Relaxed structures: amorphous Fe50Ni33P17

A learned potential made each cell by melting and quenching, and DFT then relaxed it at 0 K.

A cell of the glass, with its volume free (Fe48Ni32P16), relaxed in r2SCAN:
96
Lattice="10.3314 0 0 0 10.3314 0 0 0 10.3314" pbc="T T T"
Fe 4.712 6.271 0.085
Fe 4.267 3.927 0.43
Fe 3.97 1.559 0.588
Fe 8.12 2.773 0.7
P 6.241 0.789 0.774
Fe 7.004 6.854 0.887
Ni 0.523 5.706 1.024
P 3.493 8.051 1.001
Fe 8.757 0.137 1.09
P 0.187 1.839 1.238
Ni 2.053 3.348 1.434
Ni 1.354 7.994 1.502
Ni 8.384 5.129 1.569
Ni 2.025 0.458 1.814
Fe 5.979 2.875 1.816
Fe 3.001 5.79 1.79
Ni 9.228 7.762 1.796
Fe 4.501 9.871 1.845
Fe 7.057 9.079 1.981
Fe 10.086 3.76 2.368
Fe 5.735 5.169 2.373
Fe 5.24 7.531 2.429
P 0.287 9.632 2.388
P 3.812 3.73 2.743
Ni 8.844 1.739 2.902
Ni 6.307 0.823 3.049
Ni 3.838 1.548 3.182
Ni 3.021 7.992 3.304
Fe 7.583 6.782 3.442
Fe 1.211 2.078 3.493
Ni 1.749 4.493 3.539
Fe 9.966 5.87 3.489
Fe 7.816 3.962 3.591
Ni 8.942 9.683 3.757
Ni 0.575 8.156 3.952
Fe 4.003 5.591 4.232
Fe 4.411 9.71 4.239
Fe 5.549 3.263 4.273
Ni 6.713 8.983 4.346
P 1.875 6.478 4.359
Fe 1.96 10.306 4.436
P 5.152 7.499 4.721
Fe 9.811 3.415 4.828
P 9.949 1.018 4.882
Fe 7.645 1.435 4.911
Fe 3.122 2.976 5.034
Ni 6.335 5.4 5.009
P 5.32 1.204 5.168
P 9.024 7.9 5.163
Fe 8.783 5.591 5.562
Fe 2.773 8.278 5.887
Fe 1.384 4.613 6.028
Ni 1.193 2.01 6.093
Ni 7.442 3.451 6.147
Ni 3.435 0.803 6.249
Fe 0.62 6.907 6.173
Fe 0.332 9.476 6.174
Fe 7.06 7.403 6.29
Fe 8.087 9.764 6.291
P 3.823 4.66 6.439
Fe 5.212 9.238 6.464
Ni 4.794 6.606 6.635
Ni 5.036 2.879 6.716
Fe 9.146 1.588 7.049
Fe 6.613 1.172 7.155
Fe 9.73 4.075 7.332
P 7.485 5.208 7.475
Ni 2.66 6.128 7.613
Fe 9.08 7.417 7.646
P 3.053 9.675 7.765
Ni 1.272 0.509 8.018
P 6.742 9.048 8.145
P 1.042 2.754 8.177
Ni 1.29 8.311 8.215
Ni 9.483 9.727 8.318
Fe 3.417 2.369 8.391
Ni 4.851 4.754 8.441
Fe 0.545 5.8 8.477
Fe 4.1 7.852 8.6
Ni 4.938 0.171 8.673
Ni 7.93 3.222 8.655
Fe 6.459 6.806 8.691
Fe 7.562 0.597 9.258
Fe 5.721 2.5 9.312
Ni 9.726 1.577 9.418
Fe 2.353 4.457 9.479
Fe 8.684 5.676 9.554
Ni 2.29 6.857 9.921
Fe 8.246 8.427 9.902
Ni 1.781 1.729 10.034
P 0.016 7.463 10.003
Ni 2.935 9.723 10.002
Fe 10.262 3.803 10.109
Ni 6.565 4.622 10.273
Fe 5.643 8.748 10.29
Fe 0.461 9.805 10.293

A cell of the glass, with its volume free (Fe52Ni34P18), relaxed in r2SCAN:
104
Lattice="10.597 0 0 0 10.597 0 0 0 10.597" pbc="T T T"
Ni 7.049 2.093 0.101
Fe 7.206 10.204 0.071
Fe 2.545 5.019 0.204
Fe 10.176 7.397 0.226
P 9.041 1.043 0.277
Ni 1.041 9.665 0.252
Ni 1.991 7.284 0.465
Fe 5.613 8.452 0.477
Ni 4.227 6.646 0.655
Fe 4.809 0.225 0.766
Ni 1.189 3.218 0.843
Ni 6.486 5.875 0.843
Fe 7.844 7.956 1.096
Ni 3.254 2.085 1.524
Fe 0.349 1.003 1.626
P 2.557 10.571 1.562
Fe 9.562 3.107 1.784
Fe 4.722 4.374 1.813
Fe 8.797 5.616 1.796
Fe 9.333 9.724 1.766
Ni 7.227 3.716 1.965
Fe 0.667 5.644 1.953
Fe 5.636 1.932 2.283
Fe 7.978 1.242 2.438
P 2.569 4.102 2.436
P 9.778 7.561 2.427
Fe 1.226 8.411 2.365
Fe 6.328 9.856 2.413
Fe 3.674 8.788 2.486
Fe 2.971 6.428 2.682
Ni 5.559 7.349 2.697
P 6.439 5.449 3.079
Fe 1.43 2.389 3.391
Fe 4.076 0.416 3.463
Fe 7.86 7.62 3.662
Ni 1.628 10.292 3.654
Fe 10.02 0.837 3.819
P 10.34 3.892 3.805
Fe 3.893 2.781 4.032
P 8.061 9.956 3.952
Fe 6.27 3.388 4.2
Fe 8.287 5.088 4.155
Fe 10.379 6.381 4.21
Fe 4.313 5.113 4.277
Ni 10.046 8.956 4.258
Ni 1.721 4.92 4.371
Fe 6.289 0.884 4.521
P 4.185 7.449 4.607
Fe 1.878 7.691 4.632
Ni 5.62 9.089 4.592
Ni 8.532 2.7 4.708
P 2.364 1.231 5.138
Ni 6.224 6.579 5.185
Fe 3.401 9.641 5.459
Fe 0.313 2.231 5.653
Fe 8.604 0.579 5.838
Fe 9.932 4.461 5.936
Fe 7.552 8.771 5.963
Fe 0.773 10.335 5.997
Fe 2.58 3.567 6.134
P 4.978 3.607 6.143
Fe 8.814 6.695 6.092
P 0.134 8.002 6.127
Fe 4.387 1.313 6.157
Ni 3.24 6.235 6.195
Fe 7.304 4.495 6.363
Fe 6.664 2.086 6.63
Fe 0.962 5.931 6.787
Ni 6.011 10.307 6.875
Ni 4.993 8.006 6.984
P 8.802 2.774 7.084
Ni 2.142 8.294 7.099
Ni 9.46 9.461 7.24
Ni 2.129 1.497 7.422
Ni 5.129 5.349 7.412
P 6.96 6.649 7.36
Ni 10.175 1.127 7.686
Fe 0.489 3.535 7.94
Ni 3.691 10.128 7.883
Fe 9.128 5.051 8.115
Ni 4.18 2.83 8.195
Ni 2.723 4.743 8.198
Ni 9.856 7.403 8.289
Fe 7.874 0.63 8.363
Ni 1.186 10.108 8.432
Ni 7.46 8.579 8.49
Fe 6.673 3.492 8.598
Fe 3.35 6.918 8.775
Ni 5.521 0.989 8.97
P 5.441 9.366 8.961
Ni 0.93 5.922 9.178
P 1.215 8.117 9.187
Ni 9.049 2.748 9.325
Fe 5.734 6.891 9.273
P 2.175 3.013 9.398
Fe 9.461 9.541 9.71
Fe 2.916 0.892 9.802
Fe 0.509 1.468 9.815
Fe 4.749 4.747 9.803
Ni 8.171 6.456 9.775
Fe 3.4 9.054 10.262
P 4.891 2.536 10.539
P 7.857 4.316 10.486
Ni 10.04 4.716 10.493

A cell of the glass, with its volume free (Fe48Ni32P16), relaxed in r2SCAN:
96
Lattice="10.3239 0 0 0 10.3239 0 0 0 10.3239" pbc="T T T"
P 7.843 7.513 0.093
Fe 2.52 3.086 0.172
Fe 7.604 9.79 0.162
P 5.365 0.113 0.391
P 8.368 1.697 0.441
Ni 1.421 5.556 0.408
Ni 5.761 7.955 0.511
Fe 3.63 6.874 0.696
Ni 5.501 5.201 0.807
Fe 4.978 2.922 0.921
Ni 9.772 8.402 0.9
P 1.557 7.709 1.005
Ni 3.576 0.951 1.445
P 3.364 4.702 1.42
P 9.132 4.52 1.472
Fe 1.309 9.926 1.618
P 1.14 1.845 1.661
Fe 7.476 6.036 1.829
Ni 6.827 1.168 2.023
Fe 9.251 0.033 2.231
Ni 9.408 2.503 2.259
Fe 10.186 6.461 2.281
Ni 7.664 8.367 2.258
Fe 6.992 3.601 2.385
Fe 0.964 4.2 2.443
Ni 3.087 8.422 2.547
Fe 5.259 9.447 2.489
Ni 5.187 6.939 2.651
Ni 2.516 6.08 2.866
Fe 2.72 2.756 3.044
P 4.954 2.061 3.055
Fe 4.669 4.32 3.237
Fe 0.722 8.424 3.534
Fe 3.116 0.345 3.683
P 7.436 9.993 3.708
Fe 0.636 0.812 3.805
Fe 8.789 4.56 3.813
P 6.535 5.528 3.81
Ni 8.361 1.696 4.168
Ni 8.891 7.075 4.22
Ni 5.753 0.742 4.543
Ni 0.408 3.152 4.484
Ni 0.657 5.687 4.476
Fe 6.696 7.844 4.505
Fe 4.396 8.636 4.626
Fe 2.734 4.469 4.924
Ni 4.584 6.124 4.867
Ni 2.503 7.273 4.941
Fe 6.491 3.348 4.968
Fe 9.262 9.71 5.079
Ni 4.161 2.518 5.16
Ni 1.86 9.571 5.536
Fe 1.949 1.797 5.816
P 3.94 0.289 5.904
P 9.844 1.549 5.927
Fe 7.259 5.576 5.916
Ni 0.25 7.766 5.888
Fe 8.813 3.554 6.026
P 9.549 5.828 6.178
Ni 7.42 1.442 6.343
Fe 6.232 9.46 6.316
Fe 0.993 4.271 6.544
Fe 8.233 8.032 6.552
Ni 4.883 4.49 6.677
Fe 5.605 7.05 6.748
Fe 2.906 6.072 7.004
Fe 3.802 8.578 7.011
Fe 5.27 1.716 7.201
P 1.675 8.265 7.431
Fe 10.3 10.077 7.358
Fe 3.075 3.213 7.548
Fe 6.936 3.633 7.618
Fe 2.626 0.249 7.841
Fe 0.848 2.193 8.063
Fe 7.812 10.179 8.054
Fe 8.077 6.08 8.156
Fe 0.493 6.44 8.157
Fe 8.738 2.033 8.332
Fe 9.541 4.26 8.281
Ni 6.759 8.073 8.577
Ni 5.276 9.907 8.56
P 1.442 4.385 8.844
Fe 5.856 5.745 8.849
Ni 9.204 8.296 8.807
P 4.451 7.566 8.904
Ni 5.067 3.501 9.003
Fe 3.503 5.245 9.226
Ni 3.996 1.43 9.392
Ni 1.097 8.884 9.425
Ni 6.526 1.639 9.552
Ni 9.772 0.297 9.785
Fe 1.709 0.9 9.925
Fe 7.545 4.009 9.959
Ni 9.337 5.986 10.226
Fe 10.256 3.121 10.291
Fe 3.419 9.224 10.301

A cell of the glass, with its volume free (Fe52Ni34P18), relaxed in r2SCAN:
104
Lattice="10.6019 0 0 0 10.6019 0 0 0 10.6019" pbc="T T T"
P 9.747 8.6 0.15
Fe 3.915 0.684 0.346
P 3.685 6.676 0.282
Ni 7.789 2.229 0.374
Ni 6.663 4.616 0.447
Fe 1.901 5.179 0.384
Ni 7.421 8.834 0.44
Ni 1.469 1.134 0.498
Fe 1.769 7.842 0.49
Fe 5.013 2.705 0.639
P 10.165 5.083 0.578
Ni 10.523 2.97 0.738
Fe 9.699 0.643 0.814
P 5.507 9.515 1.278
Fe 2.512 3.183 1.485
Fe 4.477 4.866 1.679
Fe 0.722 9.603 1.7
Fe 7.497 0.308 1.885
Ni 8.6 4.4 1.932
Fe 10.599 6.954 1.904
Fe 7.399 6.719 2.062
Ni 4.863 7.437 2.083
Ni 3.318 9.424 2.134
P 6.708 3.012 2.184
Fe 8.772 8.726 2.335
Fe 5.202 0.803 2.518
Ni 2.651 6.339 2.488
Fe 2.93 1.173 2.631
Ni 0.518 4.552 2.579
Ni 0.74 1.943 2.826
Fe 8.954 2.19 2.85
P 9.94 0.118 3.07
P 1.845 8.182 3.212
Ni 6.187 9.133 3.316
Fe 4.463 3.125 3.392
Ni 6.591 4.831 3.379
P 2.526 4.361 3.461
Fe 9.149 6.093 3.747
P 6.081 7.001 3.919
Ni 6.724 1.84 4.025
Fe 10.342 8.444 4.015
Fe 1.347 10.331 4.122
Fe 3.872 7.926 4.347
Fe 8.157 10.404 4.328
Fe 4.43 5.559 4.468
Ni 3.718 10.308 4.463
Fe 1.18 6.221 4.574
Fe 8.469 3.618 4.666
Fe 7.91 8.117 4.843
Ni 2.348 1.865 4.899
Fe 0.564 3.677 4.852
Fe 10.35 1.436 5.091
P 4.704 1.595 5.076
Ni 6.014 10.371 5.434
Fe 5.84 3.561 5.512
Fe 2.973 4.141 5.651
Fe 7.222 5.723 5.663
Fe 1.71 8.55 5.681
P 9.663 5.1 5.811
Fe 8.109 1.572 5.987
Fe 9.863 7.266 6.096
Fe 9.799 9.624 6.064
Fe 5.688 7.64 6.183
Ni 3.181 6.654 6.435
P 3.935 9.05 6.404
Ni 1.237 0.295 6.675
Ni 3.622 0.673 6.725
Fe 0.957 5.481 6.946
Ni 5.074 5.219 7.013
P 7.786 7.499 7.106
Ni 6.034 1.551 7.159
Ni 1.605 2.753 7.21
Fe 9.826 3.231 7.208
Ni 7.437 3.787 7.221
Fe 7.57 10.075 7.239
P 9.789 0.808 7.444
Ni 4.141 3.021 7.556
P 0.798 7.786 7.731
P 2.827 4.679 7.896
Ni 9.022 5.71 7.884
Ni 5.103 9.897 8.089
Ni 2.58 8.988 8.15
Fe 4.629 7.269 8.376
Ni 9.319 8.246 8.441
Fe 8.042 1.852 8.565
Fe 6.696 5.636 8.663
Ni 2.415 0.862 8.773
Ni 6.774 8.329 8.81
P 4.594 1.39 8.877
Ni 2.362 6.537 8.89
Fe 0.564 4.345 9.095
Fe 0.378 10.04 9.093
Fe 0.027 1.916 9.237
Ni 6.135 3.132 9.157
Fe 8.588 10.379 9.505
Fe 8.658 4.046 9.617
Fe 2.613 3.007 9.715
Fe 4.345 4.821 9.687
Fe 0.087 6.691 9.7
Fe 6.282 0.341 10.126
Ni 4.208 8.777 10.274
P 2.292 9.86 10.348
Fe 8.368 6.56 10.41
Fe 5.945 6.835 10.583
